Relaxed structures: Cu3Sn with Co on 3 of 30 Cu sites and Al on 5 of 10 Sn sites

The cell and atoms relaxed within their starting symmetry. The learned potential PET-MAD chose the sites of any additives.

The crystal (Al5Co3Cu27Sn5), relaxed in r2SCAN:
{"group": "Pm", "cell": {"a": 5.308, "b": 4.229, "c": 23.254, "beta": 96.56}, "sites": [["Al", "1a", 0.2647, 0, 0.5379], ["Al", "1a", 0.3646, 0, 0.7283], ["Al", "1b", 0.6381, 0.5, 0.2763], ["Al", "1b", 0.7365, 0.5, 0.4726], ["Al", "1b", 0.835, 0.5, 0.6562], ["Co", "1a", 0.1551, 0, 0.8203], ["Co", "1a", 0.6626, 0, 0.8205], ["Co", "1b", 0.0346, 0.5, 0.563], ["Cu", "1a", 0.0689, 0, 0.6316], ["Cu", "1a", 0.2527, 0, 0.0282], ["Cu", "1a", 0.3811, 0, 0.2424], ["Cu", "1a", 0.4767, 0, 0.4429], ["Cu", "1a", 0.5649, 0, 0.6319], ["Cu", "1a", 0.5739, 0, 0.1468], ["Cu", "1a", 0.6734, 0, 0.3432], ["Cu", "1a", 0.7682, 0, 0.5387], ["Cu", "1a", 0.7731, 0, 0.0284], ["Cu", "1a", 0.8627, 0, 0.2426], ["Cu", "1a", 0.8628, 0, 0.7261], ["Cu", "1a", 0.9644, 0, 0.9315], ["Cu", "1a", 0.9664, 0, 0.4437], ["Cu", "1b", 0.0296, 0.5, 0.0616], ["Cu", "1b", 0.123, 0.5, 0.7524], ["Cu", "1b", 0.1357, 0.5, 0.2708], ["Cu", "1b", 0.222, 0.5, 0.9662], ["Cu", "1b", 0.2368, 0.5, 0.4701], ["Cu", "1b", 0.3282, 0.5, 0.6583], ["Cu", "1b", 0.347, 0.5, 0.1789], ["Cu", "1b", 0.4215, 0.5, 0.8432], ["Cu", "1b", 0.4521, 0.5, 0.3768], ["Cu", "1b", 0.5294, 0.5, 0.5651], ["Cu", "1b", 0.6303, 0.5, 0.7516], ["Cu", "1b", 0.7414, 0.5, 0.966], ["Cu", "1b", 0.8317, 0.5, 0.1788], ["Cu", "1b", 0.9276, 0.5, 0.3763], ["Sn", "1a", 0.0688, 0, 0.1375], ["Sn", "1a", 0.1726, 0, 0.3425], ["Sn", "1a", 0.4593, 0, 0.9214], ["Sn", "1b", 0.5348, 0.5, 0.0717], ["Sn", "1b", 0.9279, 0.5, 0.8577]]}
